Relaxed structures: In0.25Ga0.75As0.4375P0.5625/AlAs0.3125P0.6875 on GaAs(001)

Each layer is strained to the substrate's lattice, and an alloy is one quasirandom cell.

A superlattice of the two layers (Al24As20Ga18In6P28), relaxed in r2SCAN:
96
Lattice="7.9917 0 0 0 7.9917 0 0 0 33.0695" pbc="T T T"
Ga 3.989 0.015 0.632
Ga 0.006 7.952 0.617
Ga 0.03 4.045 0.719
Ga 3.957 3.995 0.698
As 1.981 7.908 2.028
As 6.01 7.908 2.013
P 1.996 4.099 2.056
As 5.987 4.08 2.08
In 1.937 2.039 3.511
Ga 1.99 5.97 3.519
Ga 5.999 6.018 3.546
In 6.056 1.973 3.57
P 3.998 6.067 4.844
P 7.985 5.982 4.898
As 3.977 1.907 5.063
P 0.02 2.013 5.134
Ga 0.031 7.934 6.306
In 4.024 4.089 6.422
Ga 7.98 4.053 6.359
Ga 3.961 7.878 6.369
P 1.882 4.107 7.746
P 1.973 7.861 7.661
P 6.122 4.011 7.835
As 6.018 7.964 7.752
In 1.943 1.967 9.094
Ga 1.92 6.005 9.106
Ga 6.068 2.028 9.168
Ga 6.072 5.957 9.162
P 0.018 6.003 10.508
As 3.979 5.981 10.453
As 4.072 2.01 10.592
P 7.925 1.992 10.633
Ga 0.039 4.052 11.878
Ga 3.948 4.051 11.946
Ga 4.012 7.938 11.911
Ga 7.976 7.94 11.873
P 1.973 4.098 13.268
As 6.011 4.116 13.264
As 1.985 7.894 13.273
As 6.008 7.872 13.308
In 1.951 2.042 14.732
In 6.038 2.017 14.754
Ga 1.983 5.95 14.759
Ga 6.006 5.972 14.822
P 3.985 5.968 16.121
P 0.009 5.973 16.157
P 0.004 2.013 16.32
As 3.99 2.015 16.302
Al 4.021 7.904 17.516
Al 7.965 7.962 17.508
Al 0.001 4.023 17.566
Al 3.994 4.076 17.578
P 5.99 7.966 18.849
P 2 4.02 18.896
P 5.991 4.022 18.886
As 2 7.967 18.889
Al 2.044 2.039 20.235
Al 5.949 1.988 20.175
Al 5.998 6.006 20.201
Al 1.992 5.952 20.263
P 4.015 1.996 21.586
As 7.974 1.995 21.577
As 4.015 6 21.624
As 7.972 6 21.635
Al 7.988 0.017 23.023
Al 4 0.05 22.986
Al 4.046 3.949 22.959
Al 7.939 3.983 22.996
P 2.005 0.014 24.326
P 5.986 0.013 24.328
As 2.005 3.988 24.33
P 5.984 3.987 24.335
Al 5.993 2 25.649
Al 5.987 5.996 25.638
Al 1.997 1.956 25.695
Al 2.002 6.041 25.683
P 4.012 1.995 26.972
P 7.974 1.996 26.978
P 4.011 6.002 26.98
P 7.974 6.001 26.986
Al 4.05 0.01 28.284
Al 7.934 0.015 28.298
Al 4 3.991 28.282
Al 7.985 3.985 28.3
As 2.005 0.026 29.629
P 2.008 3.975 29.603
P 5.981 3.977 29.616
P 5.982 0.025 29.667
Al 2.007 5.945 30.923
Al 5.981 5.976 30.912
Al 5.945 2.025 31.008
Al 2.043 2.052 31.018
As 3.993 5.976 32.322
As 7.991 5.964 32.285
As 0.001 2.033 32.38
P 3.99 2.027 32.396
